Relaxed structures from a DFT study of interstitial N at the coincidence interface of Al3Sc(111) with Si-terminated 3C-SiC(111)

They can include metastable forms and reference structures, such as a clean host or a free molecule. Learned potentials proposed many of the starting structures, and made any amorphous part.

A slab (Al72C52NSc24Si52, net moment 9.9 μB), relaxed in r2SCAN with the first 42 atoms held:
201
Lattice="11.5584 0 0 -5.7792 10.0099 0 0 0 35.03" pbc="T T F"
Si 0.038 0.011 13.966
Si 3.166 0.738 13.956
Si 6.247 1.494 13.966
Si 9.35 2.297 14.007
Si 0.934 3.042 13.97
Si 4.047 3.822 13.999
Si 7.133 4.646 13.97
Si -1.353 5.386 13.966
Si 1.764 6.127 13.999
Si 4.901 6.952 13.999
Si -3.546 7.731 13.956
Si -0.467 8.432 13.956
Si 2.645 9.213 13.97
C 1.39 1.29 14.541
C 4.519 2.018 14.539
C -3.136 5.917 14.541
C -0.034 6.62 14.539
C 6.227 8.263 14.539
C -2.209 8.97 14.476
C 0.899 9.693 14.541
C 9.83 0.523 14.655
C 7.574 2.768 14.655
C -0.912 3.6 14.655
C 2.263 4.312 14.652
C 5.369 5.163 14.652
C 3.079 7.427 14.652
Al 4.756 1.57 16.538
Al -0.542 6.639 16.538
Al 6.497 8.692 16.538
Al 1.865 1.313 16.568
Al 10.68 1.352 16.554
Al 7.867 1.618 16.554
Al -2.055 3.921 16.554
Sc 6.381 3.928 16.563
Sc 0.688 4.052 16.563
Al -3.393 6.317 16.568
Sc 3.642 8.921 16.563
Al 0.681 9.271 16.568
Al 3.391 4.073 16.657
Al 5.011 6.259 16.657
Al 2.309 6.569 16.657
Sc -2.209 8.97 16.673
N 3.57 5.634 5.534
Si 3.115 0.777 6.45
Si 6.228 1.558 6.467
Si 9.35 2.297 6.503
Si 0.889 3.052 6.536
Si 3.945 4.111 6.531
Si 7.147 4.603 6.536
Si -1.288 5.37 6.466
Si 2.065 6.07 6.531
Si 4.701 6.72 6.531
Si -3.554 7.667 6.45
Si -0.408 8.457 6.45
Si 2.675 9.247 6.536
Si 5.771 9.973 6.467
C 4.428 2.139 6.952
C 0.115 6.638 6.952
C 6.168 8.124 6.952
C -2.209 8.97 7.027
C 9.796 0.508 7.083
C 1.334 1.246 7.065
C 7.577 2.806 7.083
C -0.882 3.578 7.083
C -3.07 5.89 7.065
C 0.889 9.764 7.065
C 2.179 4.297 7.202
C 5.424 5.097 7.202
C 3.109 7.507 7.203
Si 4.445 2.075 8.922
Si 0.052 6.656 8.922
Si 6.216 8.17 8.922
Si -2.209 8.97 8.929
Si 9.801 0.503 8.984
Si 1.343 1.261 8.967
Si 7.571 2.804 8.984
Si -0.88 3.584 8.984
Si -3.087 5.891 8.967
Si 0.898 9.749 8.967
Si 2.215 4.335 9.052
Si 5.373 5.109 9.052
Si 3.123 7.457 9.052
C 4.894 0.263 9.53
C -1.742 7.173 9.53
C -3.998 9.465 9.53
C 8.023 1.01 9.582
C -0.43 1.791 9.582
C 2.677 2.547 9.593
C 5.792 3.308 9.598
C 8.899 4.09 9.582
C 0.446 4.873 9.598
C 3.571 5.634 9.623
C 6.691 6.403 9.593
C 1.344 7.951 9.593
C 4.474 8.72 9.598
Si 4.902 0.244 11.444
Si -1.763 7.176 11.444
Si -3.985 9.482 11.444
Si 8.024 1.011 11.477
Si -0.432 1.792 11.477
Si 2.689 2.545 11.484
Si 5.792 3.299 11.488
Si 8.899 4.088 11.477
Si 0.438 4.877 11.488
Si 3.571 5.634 11.508
Si 6.687 6.415 11.484
Si 1.337 7.942 11.484
Si 4.482 8.725 11.488
C 3.13 0.759 12.047
C -3.546 7.69 12.047
C -0.431 8.453 12.047
C 0.023 0.011 12.07
C 6.254 1.508 12.07
C 9.35 2.297 12.101
C 0.894 3.085 12.083
C 4.021 3.836 12.104
C 7.116 4.59 12.083
C -1.345 5.373 12.07
C 1.789 6.142 12.104
C 4.902 6.923 12.104
C 2.702 9.226 12.083
Al 0.628 2.307 18.894
Sc 3.477 2.301 18.897
Al 6.432 2.31 18.889
Sc 9.351 2.297 18.924
Al 7.925 4.748 18.895
Al -0.737 4.821 18.887
Sc 6.506 7.219 18.896
Sc 0.731 7.383 18.896
Al 2.163 9.848 18.893
Al 5.022 9.772 18.888
Al 2.08 4.807 18.961
Al 5.036 4.755 18.961
Al -2.154 7.299 18.951
Al 3.601 7.341 18.961
Al -3.682 9.76 18.951
Al -0.785 9.853 18.951
Sc -2.194 5.625 21.25
Sc 0.669 0.624 21.25
Al 3.559 0.628 21.293
Sc 6.466 0.645 21.25
Al 9.356 0.623 21.282
Al -0.757 3.137 21.283
Al 2.108 3.135 21.282
Al 5.006 3.127 21.29
Al 7.902 3.132 21.282
Al 0.686 5.648 21.291
Sc 3.574 5.634 21.268
Al 6.47 5.614 21.282
Al -3.642 8.125 21.293
Al -0.754 8.15 21.293
Al 5.03 8.128 21.292
Al 2.142 8.153 21.282
Al -0.763 1.461 23.644
Al 2.124 1.458 23.648
Al 5.019 1.464 23.647
Al 7.907 1.466 23.642
Al -2.201 3.966 23.643
Al 3.573 3.965 23.646
Al -3.644 6.467 23.648
Al -0.759 6.469 23.646
Al 2.129 6.471 23.646
Al 5.022 6.468 23.645
Al -5.094 8.97 23.646
Al 0.684 8.978 23.647
Sc 0.685 3.965 23.655
Sc 6.466 3.966 23.654
Sc -2.204 8.971 23.663
Sc 3.574 8.973 23.655
Sc 3.575 2.298 25.976
Sc 9.354 2.298 25.978
Sc 0.686 7.303 25.977
Sc 6.465 7.303 25.977
Al 0.685 2.327 26.054
Al 6.464 2.325 26.051
Al -0.735 4.787 26.051
Al 2.105 4.786 26.052
Al 5.045 4.786 26.051
Al 7.885 4.787 26.053
Al -2.204 7.331 26.055
Al 3.575 7.333 26.052
Al -3.625 9.791 26.054
Al -0.783 9.793 26.055
Al 2.155 9.791 26.053
Al 4.996 9.792 26.051
Sc 0.685 0.63 28.339
Sc 6.466 0.631 28.338
Sc -2.203 5.634 28.338
Sc 3.576 5.635 28.336
Al 3.577 0.604 28.503
Al 9.356 0.603 28.503
Al -0.735 3.145 28.502
Al 2.109 3.145 28.501
Al 5.043 3.146 28.5
Al 7.887 3.147 28.502
Al 0.689 5.609 28.502
Al 6.467 5.611 28.504
Al -3.625 8.149 28.502
Al 2.152 8.149 28.502
Al -0.781 8.152 28.5
Al 4.997 8.151 28.5
